Relaxed structures from a DFT study of Cl substituting for Al at the Σ3 (112)[1-10] symmetric tilt grain boundary in CsCl-type RhAl

They can include metastable forms and reference structures, such as a clean host or a free molecule. Learned potentials proposed many of the starting structures, and made any amorphous part.

A periodic cell (Al95ClRh96), relaxed in r2SCAN with the first 24 atoms held:
192
Lattice="8.4246 5.159 0 -8.4246 5.159 0 0 0 29.5467" pbc="T T T"
Rh -2.107 2.631 0
Rh 2.106 2.631 0
Al -6.319 5.204 0
Al -2.106 5.204 0
Al 2.106 5.204 0
Al 6.318 5.204 0
Rh -2.106 7.79 0
Rh 2.106 7.79 0
Al 0 1.769 1.339
Al -4.212 6.928 1.339
Al 0 6.928 1.339
Al 4.212 6.928 1.339
Rh -4.213 4.329 1.374
Rh 0 4.329 1.374
Rh 4.213 4.329 1.374
Rh 0 9.488 1.374
Al 0 1.769 28.207
Rh -4.213 4.329 28.173
Rh 0 4.329 28.173
Rh 4.213 4.329 28.173
Al -4.212 6.928 28.207
Al 0 6.928 28.207
Al 4.212 6.928 28.207
Rh 0 9.488 28.173
Al -2.105 3.46 2.479
Al 2.107 3.459 2.48
Rh -6.317 6.053 2.509
Rh -2.105 6.053 2.508
Rh 2.107 6.052 2.508
Rh 6.319 6.052 2.508
Al -2.105 8.618 2.48
Al 2.107 8.618 2.479
Al 0.001 0.016 3.724
Al -4.21 5.176 3.726
Al 0.002 5.175 3.724
Al 4.214 5.174 3.725
Rh -4.211 2.59 3.77
Rh 0.001 2.589 3.772
Rh 4.214 2.589 3.774
Rh 0.001 7.749 3.772
Al -2.104 1.723 4.94
Al 2.109 1.724 4.944
Rh -6.316 4.31 4.948
Rh -2.104 4.309 4.948
Al -2.104 6.883 4.944
Al 2.109 6.882 4.94
Rh 2.109 4.307 4.951
Rh 6.32 4.307 4.951
Rh 0.002 0.856 6.169
Al -4.209 3.444 6.167
Al 0.005 3.442 6.172
Al 4.216 3.442 6.177
Rh -4.208 6.016 6.175
Rh 0.004 6.014 6.168
Rh 4.216 6.015 6.167
Al 0.001 8.601 6.171
Rh -2.103 2.578 7.37
Rh 2.112 2.573 7.384
Al -6.318 5.154 7.381
Al -2.098 5.154 7.381
Al 2.112 5.153 7.383
Al 6.32 5.153 7.383
Rh -2.103 7.732 7.384
Rh 2.111 7.737 7.37
Al 0 1.703 8.589
Rh -4.207 4.294 8.584
Rh 0.01 4.288 8.588
Rh 4.218 4.296 8.593
Al -4.207 6.871 8.613
Al 0.011 6.862 8.589
Al 4.218 6.864 8.588
Rh 0 9.447 8.589
Al -2.103 3.425 9.816
Al 2.116 3.424 9.834
Rh -6.328 5.992 9.805
Rh -2.084 5.992 9.805
Rh 2.122 6.007 9.793
Rh 6.315 6.007 9.793
Al -2.104 8.583 9.834
Al 2.115 8.584 9.816
Rh -0.012 2.553 10.981
Al -4.205 5.125 11.021
Al 0.021 5.132 11.039
Rh -4.205 7.684 10.974
Rh 0.027 7.713 10.981
Rh 4.219 7.716 10.978
Al -0.008 10.291 11.039
Al 4.219 5.104 11.083
Rh -6.31 4.263 12.25
Rh -2.099 4.262 12.25
Rh 2.056 4.288 12.233
Rh 6.383 4.288 12.233
Al -2.105 1.694 12.285
Al 2.091 1.711 12.259
Al -2.076 6.87 12.26
Al 2.12 6.852 12.285
Rh 0.015 0.844 13.396
Al -4.204 3.386 13.42
Al -0.019 3.41 13.419
Rh -4.203 5.955 13.376
Rh 0.002 6.004 13.397
Rh 4.221 6.058 13.4
Al 0.033 8.569 13.419
Cl 4.216 3.175 13.96
Rh 1.91 2.5 14.812
Rh -2.093 2.552 14.781
Al -6.318 5.108 14.774
Al -2.087 5.109 14.774
Al 2.061 5.155 14.772
Al 6.382 5.154 14.772
Rh -1.893 7.66 14.814
Rh 2.111 7.712 14.782
Al -4.204 3.405 16.106
Al -0.021 3.421 16.126
Rh 4.221 6.002 16.131
Al 0.037 8.58 16.126
Rh 0.001 0.85 16.16
Al 4.222 3.445 16.204
Rh -4.204 5.987 16.176
Rh 0.018 6.009 16.16
Al -2.107 1.713 17.261
Al 2.111 1.712 17.266
Rh -6.312 4.274 17.297
Rh -2.097 4.275 17.297
Rh 2.111 4.281 17.287
Rh 6.33 4.283 17.288
Al -2.095 6.871 17.265
Al 2.123 6.871 17.262
Al -8.414 5.157 18.512
Al -4.205 5.151 18.513
Al 0.005 5.157 18.511
Al 4.219 5.17 18.508
Rh -4.205 2.584 18.554
Rh 0.008 2.581 18.561
Rh -4.204 7.742 18.555
Rh 0.006 7.74 18.561
Al -2.099 3.444 19.727
Al 2.109 3.447 19.724
Rh -6.308 6.021 19.735
Rh -2.104 6.021 19.735
Rh 2.112 6.021 19.737
Rh 6.325 6.02 19.737
Al -2.096 8.606 19.725
Al 2.112 8.603 19.727
Al 0.007 1.724 20.955
Rh -4.207 4.309 20.958
Rh 0.004 4.311 20.957
Rh 4.217 4.307 20.951
Al -4.207 6.882 20.958
Al 0.005 6.883 20.955
Al 4.218 6.883 20.954
Rh 0.007 9.47 20.957
Rh -2.102 2.589 22.167
Rh 2.111 2.59 22.166
Al -6.314 5.168 22.166
Al -2.102 5.168 22.166
Al 2.11 5.168 22.165
Al 6.323 5.169 22.165
Rh -2.102 7.749 22.166
Rh 2.111 7.748 22.167
Rh 0.004 0.868 23.375
Al -4.209 3.453 23.378
Al 0.003 3.454 23.376
Al 4.216 3.454 23.376
Rh -4.208 6.026 23.376
Rh 0.003 6.027 23.375
Rh 4.216 6.025 23.373
Al 0.004 8.613 23.377
Al -2.104 1.732 24.605
Al 2.109 1.732 24.606
Rh -6.316 4.316 24.596
Rh -2.104 4.316 24.596
Rh 2.109 4.316 24.595
Rh 6.321 4.317 24.596
Al -2.104 6.891 24.606
Al 2.109 6.891 24.605
Al 0.002 0.021 25.823
Rh -4.211 2.594 25.773
Rh 0.001 2.595 25.773
Rh 4.214 2.595 25.773
Al -4.21 5.18 25.823
Al 0.002 5.18 25.822
Al 4.214 5.18 25.822
Rh 0.002 7.754 25.774
Rh -6.318 6.056 27.038
Rh -2.105 6.056 27.038
Rh 2.107 6.056 27.038
Rh 6.319 6.056 27.038
Al -2.106 3.463 27.067
Al 2.107 3.463 27.067
Al -2.105 8.622 27.067
Al 2.107 8.621 27.068

A periodic cell (Al95ClRh96), relaxed in r2SCAN with the first 24 atoms held:
192
Lattice="8.4246 5.159 0 -8.4246 5.159 0 0 0 29.5467" pbc="T T T"
Rh -2.107 2.631 0
Rh 2.106 2.631 0
Al -6.319 5.204 0
Al -2.106 5.204 0
Al 2.106 5.204 0
Al 6.318 5.204 0
Rh -2.106 7.79 0
Rh 2.106 7.79 0
Al 0 1.769 1.339
Al -4.212 6.928 1.339
Al 0 6.928 1.339
Al 4.212 6.928 1.339
Rh -4.213 4.329 1.374
Rh 0 4.329 1.374
Rh 4.213 4.329 1.374
Rh 0 9.488 1.374
Al 0 1.769 28.207
Rh -4.213 4.329 28.173
Rh 0 4.329 28.173
Rh 4.213 4.329 28.173
Al -4.212 6.928 28.207
Al 0 6.928 28.207
Al 4.212 6.928 28.207
Rh 0 9.488 28.173
Al -2.105 3.461 2.478
Al 2.107 3.461 2.478
Rh -6.318 6.054 2.507
Rh -2.105 6.054 2.507
Rh 2.107 6.054 2.507
Rh 6.319 6.055 2.507
Al -2.105 8.62 2.478
Al 2.107 8.62 2.478
Al 0.002 0.019 3.723
Al -4.21 5.178 3.723
Al 0.002 5.178 3.723
Al 4.214 5.178 3.723
Rh -4.211 2.593 3.77
Rh 0.002 2.592 3.771
Rh 4.214 2.592 3.771
Rh 0.001 7.751 3.771
Al -2.104 1.728 4.938
Al 2.109 1.728 4.939
Rh -6.316 4.312 4.948
Rh -2.103 4.314 4.947
Rh 2.108 4.313 4.948
Rh 6.321 4.312 4.947
Al -2.104 6.887 4.939
Al 2.108 6.887 4.939
Rh 0.004 0.862 6.166
Al -4.209 3.449 6.166
Al 0.004 3.449 6.167
Al 4.216 3.448 6.167
Rh -4.209 6.022 6.169
Rh 0.004 6.022 6.169
Rh 4.215 6.021 6.166
Al 0.004 8.607 6.166
Rh -2.101 2.587 7.368
Rh 2.111 2.582 7.375
Al -6.314 5.162 7.379
Al -2.101 5.162 7.378
Al 2.111 5.162 7.38
Al 6.323 5.161 7.373
Rh -2.101 7.741 7.377
Rh 2.111 7.741 7.375
Al 0.007 1.717 8.585
Rh -4.208 4.302 8.585
Rh 0.007 4.302 8.585
Rh 4.218 4.299 8.583
Al -4.207 6.874 8.591
Al 0.006 6.873 8.591
Al 4.217 6.875 8.585
Rh 0.005 9.458 8.583
Al -2.099 3.441 9.812
Al 2.114 3.435 9.819
Rh -6.315 6.01 9.805
Rh -2.1 6.012 9.806
Rh 2.116 6.01 9.806
Rh 6.325 6.025 9.778
Al -2.099 8.594 9.819
Al 2.111 8.594 9.819
Rh -4.205 2.58 10.979
Rh 0.007 2.579 10.979
Al -4.209 5.148 11.037
Al 0.011 5.147 11.037
Al 4.218 5.144 11.023
Rh -4.218 7.719 10.986
Rh 0.021 7.718 10.985
Al 0.01 10.302 11.02
Al -2.1 1.721 12.232
Rh -6.312 4.265 12.249
Rh -2.098 4.276 12.243
Rh 6.328 4.25 12.164
Al 2.103 1.699 12.297
Rh 2.115 4.264 12.25
Al -2.098 6.861 12.285
Al 2.126 6.858 12.297
Rh 0.016 0.839 13.347
Al -4.219 3.406 13.423
Al 0.021 3.403 13.423
Al 4.226 3.378 13.426
Rh -4.213 5.986 13.394
Rh 0.018 5.984 13.394
Rh 4.211 6.003 13.352
Al 0.004 8.532 13.425
Rh -2.101 2.626 14.775
Rh 2.142 2.562 14.774
Al -6.322 5.136 14.773
Al -2.097 5.118 14.773
Al 2.129 5.137 14.774
Cl 6.347 5.268 14.771
Rh -2.095 7.588 14.774
Rh 2.089 7.721 14.774
Al -4.219 3.407 16.124
Al 0.022 3.405 16.124
Al 4.227 3.379 16.121
Al 0.003 8.533 16.122
Rh 0.016 0.841 16.199
Rh -4.213 5.987 16.154
Rh 0.018 5.985 16.154
Rh 4.21 6.004 16.195
Al 2.103 1.7 17.25
Al 2.126 6.859 17.25
Al -2.1 1.721 17.315
Rh -6.313 4.265 17.297
Rh -2.098 4.277 17.304
Rh 2.115 4.265 17.297
Al -2.099 6.862 17.262
Rh 6.327 4.251 17.383
Al -4.21 5.148 18.509
Al 0.011 5.147 18.51
Al 4.217 5.145 18.524
Al 0.009 10.303 18.526
Rh -4.205 2.581 18.568
Rh 0.007 2.579 18.568
Rh -4.219 7.72 18.561
Rh 0.021 7.719 18.562
Al -2.1 3.442 19.734
Al 2.114 3.436 19.728
Rh -6.315 6.01 19.741
Rh -2.1 6.013 19.741
Rh 2.116 6.011 19.74
Al -2.1 8.595 19.729
Al 2.111 8.595 19.728
Rh 6.324 6.026 19.769
Al 0.006 1.717 20.962
Rh -4.208 4.303 20.962
Rh 0.007 4.302 20.961
Rh 4.218 4.3 20.963
Al -4.207 6.875 20.956
Al 0.006 6.874 20.956
Al 4.216 6.876 20.962
Rh 0.005 9.459 20.964
Rh -2.102 2.588 22.179
Rh 2.11 2.582 22.172
Al -6.314 5.162 22.168
Al -2.102 5.163 22.168
Al 2.111 5.162 22.167
Al 6.322 5.162 22.174
Rh -2.102 7.741 22.17
Rh 2.111 7.741 22.172
Rh 0.004 0.862 23.381
Al -4.209 3.45 23.38
Al 0.004 3.45 23.38
Al 4.215 3.449 23.38
Rh -4.209 6.022 23.378
Rh 0.003 6.022 23.378
Rh 4.215 6.021 23.381
Al 0.003 8.607 23.38
Al -2.104 1.729 24.609
Al 2.109 1.728 24.608
Rh -6.316 4.313 24.599
Rh -2.103 4.314 24.6
Rh 2.108 4.312 24.598
Rh 6.321 4.312 24.599
Al -2.103 6.887 24.607
Al 2.108 6.887 24.608
Al 0.002 0.019 25.824
Rh -4.211 2.593 25.776
Rh 0.002 2.593 25.776
Rh 4.214 2.592 25.776
Al -4.21 5.178 25.824
Al 0.002 5.178 25.824
Al 4.214 5.178 25.824
Rh 0.001 7.751 25.776
Rh -6.317 6.055 27.039
Rh -2.105 6.054 27.04
Rh 2.107 6.054 27.039
Rh 6.319 6.055 27.039
Al -2.106 3.461 27.069
Al 2.107 3.461 27.069
Al -2.105 8.62 27.069
Al 2.107 8.62 27.069

A periodic cell (Al95ClRh96), relaxed in r2SCAN with the first 24 atoms held:
192
Lattice="8.4246 5.159 0 -8.4246 5.159 0 0 0 29.5467" pbc="T T T"
Rh -2.107 2.631 0
Rh 2.106 2.631 0
Al -6.319 5.204 0
Al -2.106 5.204 0
Al 2.106 5.204 0
Al 6.318 5.204 0
Rh -2.106 7.79 0
Rh 2.106 7.79 0
Al 0 1.769 1.339
Al -4.212 6.928 1.339
Al 0 6.928 1.339
Al 4.212 6.928 1.339
Rh -4.213 4.329 1.374
Rh 0 4.329 1.374
Rh 4.213 4.329 1.374
Rh 0 9.488 1.374
Al 0 1.769 28.207
Rh -4.213 4.329 28.173
Rh 0 4.329 28.173
Rh 4.213 4.329 28.173
Al -4.212 6.928 28.207
Al 0 6.928 28.207
Al 4.212 6.928 28.207
Rh 0 9.488 28.173
Al -2.105 3.458 2.481
Al 2.107 3.457 2.479
Rh -6.318 6.05 2.507
Rh -2.105 6.051 2.508
Rh 2.107 6.05 2.507
Rh 6.319 6.051 2.505
Al -2.106 8.616 2.48
Al 2.106 8.616 2.479
Al 0.001 0.012 3.724
Al -4.21 5.171 3.726
Al 0.001 5.171 3.726
Al 4.214 5.171 3.724
Rh -4.212 2.586 3.769
Rh 0.002 2.586 3.769
Rh 4.214 2.585 3.771
Rh 0.001 7.744 3.771
Al -2.104 1.719 4.938
Al 2.11 1.717 4.941
Rh -6.318 4.301 4.947
Rh -2.104 4.304 4.95
Rh 2.11 4.302 4.947
Rh 6.321 4.304 4.944
Al -2.104 6.878 4.946
Al 2.107 6.876 4.941
Rh 0.002 0.85 6.163
Al -4.212 3.434 6.166
Al 0.005 3.434 6.165
Al 4.219 3.434 6.172
Rh -4.21 6.006 6.169
Rh 0.003 6.006 6.168
Rh 4.217 6.009 6.163
Al 0 8.593 6.172
Rh -2.102 2.569 7.37
Rh 2.116 2.562 7.373
Al -6.322 5.141 7.38
Al 2.118 5.142 7.38
Al 6.322 5.144 7.383
Al -2.102 5.151 7.39
Rh -2.102 7.733 7.372
Rh 2.104 7.721 7.373
Al 0.003 1.694 8.588
Rh -4.222 4.27 8.573
Rh 0.02 4.271 8.573
Rh 4.23 4.284 8.582
Al -4.204 6.855 8.6
Al 0.002 6.856 8.6
Al 4.218 6.854 8.587
Rh -0.009 9.443 8.582
Al -2.1 3.417 9.813
Al 2.129 3.41 9.821
Rh -6.329 5.979 9.795
Rh -2.1 5.973 9.762
Rh 2.127 5.981 9.795
Rh 6.324 5.997 9.797
Al 2.094 8.57 9.821
Al -2.101 8.544 9.885
Rh 0.015 2.553 10.98
Rh 4.175 2.556 10.986
Al -4.203 5.131 10.99
Al 0.004 5.13 10.991
Al 4.229 5.123 11.045
Rh 0.05 7.716 10.987
Rh 4.21 7.712 10.981
Al -0.005 10.282 11.045
Rh -2.099 4.207 12.242
Rh -6.324 4.263 12.245
Rh 2.125 4.262 12.244
Al -2.099 1.702 12.28
Al 2.094 1.708 12.275
Rh 6.325 4.355 12.295
Al 2.132 6.866 12.276
Cl -2.098 6.704 12.938
Rh -4.31 5.93 13.345
Rh 0.112 5.929 13.345
Rh 0.022 0.861 13.41
Al -4.213 3.387 13.428
Al 0.015 3.386 13.428
Al 4.178 3.434 13.429
Rh 4.206 6.02 13.41
Al 0.048 8.592 13.431
Rh -2.098 2.561 14.791
Rh 2.095 2.573 14.792
Al -6.288 5.152 14.77
Al 2.094 5.151 14.769
Al 6.329 5.197 14.787
Rh 2.134 7.733 14.792
Al -2.098 5.085 14.898
Rh -2.096 7.868 14.941
Al -4.212 3.427 16.121
Al 0.014 3.427 16.121
Al 4.194 3.439 16.133
Al 0.034 8.599 16.134
Rh 0.015 0.865 16.154
Rh -4.175 6.025 16.159
Rh -0.021 6.026 16.16
Rh 4.214 6.025 16.154
Al -2.098 1.722 17.266
Al 2.12 1.724 17.256
Rh -6.31 4.295 17.299
Rh -2.099 4.276 17.323
Rh 2.112 4.296 17.298
Rh 6.326 4.307 17.319
Al -2.099 6.89 17.298
Al 2.107 6.883 17.256
Al 0.009 0.012 18.512
Al -4.207 5.169 18.509
Al 0.007 5.169 18.51
Al 4.217 5.171 18.511
Rh -4.207 2.591 18.561
Rh 0.008 2.592 18.561
Rh 4.217 2.594 18.565
Rh 0.008 7.752 18.566
Al -2.1 3.449 19.739
Al 2.11 3.455 19.727
Rh -6.312 6.03 19.737
Rh -2.101 6.028 19.745
Rh 2.111 6.03 19.737
Rh 6.324 6.028 19.741
Al -2.101 8.614 19.734
Al 2.113 8.614 19.727
Al 0.006 1.732 20.957
Rh -4.208 4.317 20.96
Rh 0.005 4.317 20.96
Rh 4.216 4.318 20.96
Al -4.208 6.89 20.959
Al 0.005 6.89 20.959
Al 4.216 6.89 20.957
Rh 0.006 9.477 20.96
Rh -2.102 2.593 22.17
Rh 2.111 2.595 22.168
Al -6.314 5.175 22.167
Al -2.102 5.174 22.17
Al 2.11 5.175 22.167
Al 6.322 5.174 22.169
Rh -2.102 7.755 22.17
Rh 2.11 7.754 22.168
Rh 0.004 0.873 23.378
Al -4.21 3.459 23.378
Al 0.004 3.459 23.378
Al 4.215 3.46 23.379
Rh -4.209 6.032 23.378
Rh 0.004 6.032 23.378
Rh 4.215 6.032 23.378
Al 0.003 8.619 23.379
Al -2.104 1.735 24.608
Al 2.108 1.736 24.607
Rh -6.316 4.32 24.597
Rh -2.104 4.319 24.597
Rh 2.108 4.319 24.597
Rh 6.321 4.32 24.598
Al -2.104 6.895 24.608
Al 2.108 6.895 24.607
Al 0.002 0.024 25.824
Rh -4.211 2.598 25.775
Rh 0.001 2.598 25.775
Rh 4.213 2.598 25.775
Al -4.211 5.183 25.824
Al 0.002 5.183 25.824
Al 4.214 5.183 25.824
Rh 0.001 7.757 25.775
Rh -6.318 6.057 27.038
Rh -2.105 6.057 27.038
Rh 2.107 6.057 27.038
Rh 6.319 6.057 27.039
Al -2.105 3.464 27.069
Al 2.107 3.464 27.069
Al -2.105 8.623 27.068
Al 2.107 8.623 27.068

A slab (Al95ClRh96), relaxed in r2SCAN with the first 24 atoms held:
192
Lattice="8.4246 5.159 0 -8.4246 5.159 0 0 0 41.01" pbc="T T F"
Rh -4.213 4.344 18.525
Rh 0 4.344 18.525
Rh 4.213 4.344 18.525
Rh 0 9.503 18.525
Al 0 1.785 18.557
Al -4.212 6.944 18.557
Al 0 6.944 18.557
Al 4.212 6.944 18.557
Rh -2.107 2.648 19.896
Rh 2.106 2.648 19.896
Al -6.319 5.22 19.896
Al -2.106 5.22 19.896
Al 2.106 5.22 19.896
Al 6.318 5.22 19.896
Rh -2.106 7.807 19.896
Rh 2.106 7.807 19.896
Al 0 1.784 21.236
Al -4.212 6.943 21.236
Al 0 6.943 21.236
Al 4.212 6.943 21.236
Rh -4.213 4.344 21.27
Rh 0 4.344 21.27
Rh 4.213 4.344 21.27
Rh 0 9.503 21.27
Cl -4.27 4.474 4.927
Al 0.005 3.444 6.529
Al 4.206 3.379 6.514
Al -0.02 8.602 6.53
Rh -0.055 0.88 6.602
Rh 4.208 5.82 6.567
Rh -4.222 6.019 6.566
Rh 0.044 6.038 6.603
Al -2.184 1.687 7.555
Al 2.093 1.68 7.574
Al -2.106 6.839 7.569
Al 2.174 6.843 7.555
Rh -6.342 4.248 7.675
Rh 2.085 4.215 7.675
Rh 6.328 4.216 7.676
Rh -2.093 4.25 7.679
Al -4.219 5.122 8.836
Rh -0.016 2.565 8.929
Al -0.025 5.145 8.858
Al 4.206 5.151 8.855
Rh -4.217 7.706 8.921
Rh 0.003 7.723 8.928
Rh 4.206 7.734 8.891
Al 0.014 10.303 8.857
Al -2.125 3.437 10.039
Al 2.113 8.597 10.036
Al 2.097 3.438 10.051
Rh -6.321 6.024 10.109
Rh -2.115 6.024 10.109
Rh 2.089 6.013 10.104
Rh 6.324 6.013 10.103
Al -2.108 8.597 10.052
Al -0.007 1.718 11.3
Rh -4.218 4.314 11.317
Rh -0.011 4.298 11.31
Rh 4.207 4.302 11.303
Al -4.218 6.881 11.301
Al -0.004 6.877 11.3
Al 4.207 6.892 11.255
Rh 0 9.457 11.31
Rh -2.116 2.597 12.522
Rh 2.101 2.596 12.525
Al -6.323 5.169 12.507
Al -2.111 5.169 12.507
Al 2.101 5.171 12.502
Al 6.314 5.171 12.501
Rh -2.111 7.755 12.525
Rh 2.105 7.755 12.52
Rh -0.005 0.873 13.726
Al -4.216 3.46 13.719
Al -0.007 3.458 13.721
Al 4.208 3.462 13.721
Rh -4.216 6.036 13.731
Rh -0.003 6.032 13.726
Rh 4.208 6.033 13.713
Al -0.001 8.618 13.721
Al -2.111 1.742 14.946
Rh -6.321 4.327 14.948
Rh -2.109 4.328 14.949
Rh 2.103 4.327 14.945
Rh 6.315 4.327 14.945
Al 2.105 6.901 14.946
Al 2.103 1.742 14.951
Al -2.109 6.901 14.95
Rh -4.214 2.605 16.122
Rh -0.002 2.606 16.125
Rh 4.21 2.608 16.126
Rh -0.002 7.765 16.124
Al -0.003 0.032 16.17
Al -4.214 5.192 16.17
Al -0.001 5.191 16.17
Al 4.21 5.193 16.165
Al -2.107 3.475 17.415
Al 2.106 3.476 17.414
Rh -6.32 6.069 17.389
Rh -2.107 6.069 17.389
Rh 2.105 6.069 17.387
Rh 6.317 6.068 17.387
Al -2.107 8.635 17.414
Al 2.105 8.634 17.414
Al -2.107 3.475 22.377
Al 2.105 3.475 22.377
Rh -6.32 6.068 22.406
Rh -2.107 6.068 22.407
Rh 2.105 6.068 22.406
Rh 6.317 6.069 22.407
Al -2.107 8.634 22.377
Al 2.105 8.634 22.377
Al -0.002 0.033 23.625
Al -4.215 5.191 23.625
Al -0.002 5.191 23.625
Al 4.21 5.191 23.625
Rh -4.214 2.607 23.671
Rh -0.002 2.607 23.671
Rh 4.21 2.607 23.671
Rh -0.002 7.765 23.671
Al -2.109 1.74 24.841
Al 2.103 1.74 24.841
Al -2.109 6.899 24.841
Al 2.103 6.899 24.841
Rh -6.322 4.324 24.851
Rh -2.109 4.324 24.851
Rh 2.103 4.324 24.851
Rh 6.315 4.324 24.851
Rh -0.004 0.877 26.071
Al -4.216 3.462 26.075
Al -0.004 3.462 26.075
Al 4.208 3.462 26.075
Rh -4.217 6.036 26.071
Rh -0.004 6.036 26.071
Rh 4.208 6.036 26.071
Al -0.004 8.62 26.075
Rh -2.111 2.592 27.28
Rh 2.101 2.592 27.28
Al -6.324 5.172 27.281
Al -2.112 5.172 27.281
Al 2.101 5.172 27.281
Al 6.313 5.172 27.281
Rh -2.111 7.751 27.28
Rh 2.101 7.751 27.28
Al -0.006 1.727 28.509
Rh -4.219 4.314 28.489
Rh -0.006 4.314 28.489
Rh 4.206 4.314 28.489
Al -4.218 6.886 28.509
Al -0.006 6.886 28.509
Al 4.206 6.886 28.509
Rh -0.007 9.473 28.489
Al -2.113 3.436 29.714
Al 2.099 3.436 29.714
Rh -6.325 6.015 29.702
Rh -2.113 6.015 29.702
Rh 2.099 6.015 29.702
Rh 6.311 6.015 29.702
Al -2.113 8.595 29.714
Al 2.099 8.595 29.714
Rh -0.008 2.578 30.906
Rh 4.205 2.578 30.906
Rh -0.008 7.737 30.906
Rh 4.205 7.737 30.906
Al -4.22 5.155 30.972
Al -0.008 5.155 30.972
Al 4.205 5.155 30.972
Al 8.417 5.155 30.972
Rh -6.326 4.282 32.092
Rh -2.114 4.282 32.092
Rh 2.098 4.282 32.092
Rh 6.31 4.282 32.092
Al -2.114 1.708 32.15
Al 2.099 1.708 32.15
Al -2.114 6.867 32.15
Al 2.098 6.867 32.15
Rh -0.006 0.786 33.357
Rh -4.218 5.945 33.357
Rh -0.006 5.945 33.357
Rh 4.206 5.945 33.357
Al -4.219 3.389 33.481
Al -0.007 3.389 33.481
Al 4.205 3.389 33.481
Al -0.007 8.548 33.481
Rh -2.112 2.548 34.42
Rh 2.1 2.548 34.42
Rh -2.112 7.707 34.42
Rh 2.1 7.707 34.42
Al -6.324 5.137 34.494
Al -2.112 5.137 34.494
Al 2.1 5.137 34.494
Al 6.313 5.137 34.494
